Relaxed structures from a DFT study of Mg substituting for Al at the Σ5 (210)[001] symmetric tilt grain boundary in L12 Al3Sc

They can include metastable forms and reference structures, such as a clean host or a free molecule. Learned potentials proposed many of the starting structures, and made any amorphous part.

A slab (Al125MgSc42), relaxed in r2SCAN with the first 24 atoms held:
168
Lattice="12.2598 0 0 0 9.1379 0 0 0 38.92" pbc="T T F"
Al 0.001 6.84 17.536
Al 4.088 6.84 17.536
Al 8.174 6.84 17.536
Al 2.044 8.568 18.208
Al 6.131 8.568 18.208
Al 10.217 8.568 18.208
Sc 0.001 3.914 18.576
Sc 4.088 3.914 18.576
Sc 8.174 3.914 18.576
Al 2.044 6.105 19.265
Al 6.131 6.105 19.265
Al 10.217 6.105 19.265
Al 2.044 1.536 19.653
Al 6.131 1.536 19.653
Al 10.217 1.536 19.653
Sc 0.001 8.483 20.342
Sc 4.088 8.483 20.342
Sc 8.174 8.483 20.342
Al 2.044 3.999 20.71
Al 6.131 3.999 20.71
Al 10.217 3.999 20.71
Al 0.001 2.271 21.382
Al 4.088 2.271 21.382
Al 8.174 2.271 21.382
Al 2.038 7.723 6.489
Al 6.124 7.723 6.489
Al 10.211 7.723 6.489
Sc 4.082 0.468 7.269
Sc 8.169 0.468 7.269
Sc 12.255 0.467 7.269
Al 2.037 5.136 7.477
Al 6.124 5.136 7.477
Al 10.21 5.136 7.477
Al 4.082 6.815 8.109
Al 8.168 6.815 8.109
Al 12.255 6.815 8.109
Al 2.041 2.313 8.265
Al 6.127 2.313 8.264
Al 10.214 2.313 8.265
Al 2.039 8.661 9.117
Al 6.126 8.661 9.117
Al 10.213 8.661 9.117
Sc 4.083 4.134 9.236
Sc 8.169 4.134 9.236
Sc 12.256 4.134 9.236
Al 4.083 1.382 10.035
Al 8.17 1.382 10.034
Al 12.256 1.382 10.035
Al 2.039 5.969 10.125
Al 6.126 5.969 10.125
Al 10.212 5.969 10.125
Al 2.04 3.202 11.012
Al 6.127 3.202 11.012
Al 10.213 3.202 11.012
Sc 4.083 7.792 11.016
Sc 8.169 7.792 11.016
Sc 12.256 7.792 11.016
Al 2.041 0.479 11.904
Al 6.127 0.48 11.904
Al 10.214 0.48 11.904
Al 4.083 5.049 11.95
Al 8.169 5.049 11.95
Al 12.256 5.049 11.95
Sc 4.084 2.302 12.837
Sc 8.17 2.302 12.837
Sc 12.257 2.302 12.837
Al 2.041 6.869 12.857
Al 6.127 6.869 12.857
Al 10.214 6.869 12.857
Al 2.041 4.131 13.798
Al 6.128 4.131 13.798
Al 10.214 4.131 13.798
Al 4.083 8.698 13.764
Al 8.17 8.698 13.764
Al 12.257 8.698 13.764
Al 2.04 1.372 14.644
Al 6.127 1.372 14.643
Al 10.213 1.372 14.644
Sc 4.084 5.966 14.72
Sc 8.171 5.966 14.719
Sc 12.257 5.966 14.72
Al -0.001 3.233 15.618
Al 4.086 3.233 15.618
Al 8.172 3.234 15.618
Al 2.041 7.782 15.586
Al 6.127 7.783 15.586
Al 10.214 7.783 15.586
Sc -0.001 0.468 16.506
Sc 4.086 0.468 16.506
Sc 8.173 0.469 16.506
Al 2.042 5.038 16.596
Al 6.129 5.038 16.595
Al 10.215 5.038 16.595
Al 2.043 2.37 17.192
Al 6.13 2.371 17.192
Al 10.216 2.371 17.192
Al 2.043 6.941 21.726
Al 6.129 6.942 21.726
Al 10.217 6.942 21.726
Al 2.042 0.469 22.325
Al 6.128 0.471 22.322
Al 10.216 0.471 22.322
Sc 0 5.039 22.411
Sc 4.087 5.039 22.411
Sc 8.173 5.041 22.407
Al 2.041 3.215 23.332
Al 6.128 3.216 23.331
Al 10.213 3.215 23.331
Al 0 7.805 23.302
Al 4.085 7.805 23.302
Al 8.172 7.805 23.3
Sc 4.084 1.401 24.202
Sc 8.171 1.399 24.196
Sc 12.258 1.401 24.202
Al 2.041 5.944 24.277
Al 6.128 5.945 24.274
Al 10.213 5.944 24.275
Al 2.041 8.701 25.125
Al 6.128 8.702 25.12
Al 10.215 8.702 25.12
Al 4.086 4.133 25.152
Al 8.17 4.133 25.152
Al 12.256 4.133 25.152
Al 2.041 2.304 26.067
Al 6.136 2.302 26.054
Al 10.206 2.302 26.055
Sc 4.085 6.873 26.084
Sc 8.171 6.877 26.083
Sc 12.257 6.873 26.084
Al 4.087 0.477 26.968
Al 8.169 0.487 26.966
Al 12.253 0.476 26.967
Al 2.041 5.047 27.021
Al 6.133 5.056 27.013
Al 10.209 5.056 27.013
Sc 4.116 3.215 27.878
Sc 8.17 3.232 27.907
Sc 12.224 3.214 27.88
Al 2.041 7.766 27.919
Al 6.128 7.776 27.909
Al 10.214 7.775 27.909
Al 2.04 1.381 28.764
Al 6.131 1.406 28.797
Al 10.209 1.407 28.798
Al 4.11 5.959 28.906
Al 8.17 5.959 28.887
Al 12.231 5.959 28.906
Sc 4.087 8.718 29.688
Sc 8.17 8.713 29.677
Sc 12.253 8.717 29.688
Mg 2.04 4.105 29.841
Al 6.117 4.095 29.814
Al 10.223 4.095 29.814
Al 2.042 6.9 30.7
Al 6.135 6.903 30.66
Al 10.206 6.902 30.66
Al 8.17 2.251 30.802
Al 4.104 2.257 30.853
Al 12.235 2.256 30.856
Al 2.039 0.589 31.446
Al 6.135 0.574 31.448
Al 10.2 0.573 31.448
Sc 8.169 5.045 31.651
Sc 4.154 5.064 31.736
Sc 12.186 5.065 31.735
Al 6.162 3.144 32.454
Al 10.175 3.145 32.454
Al 2.039 3.15 32.51
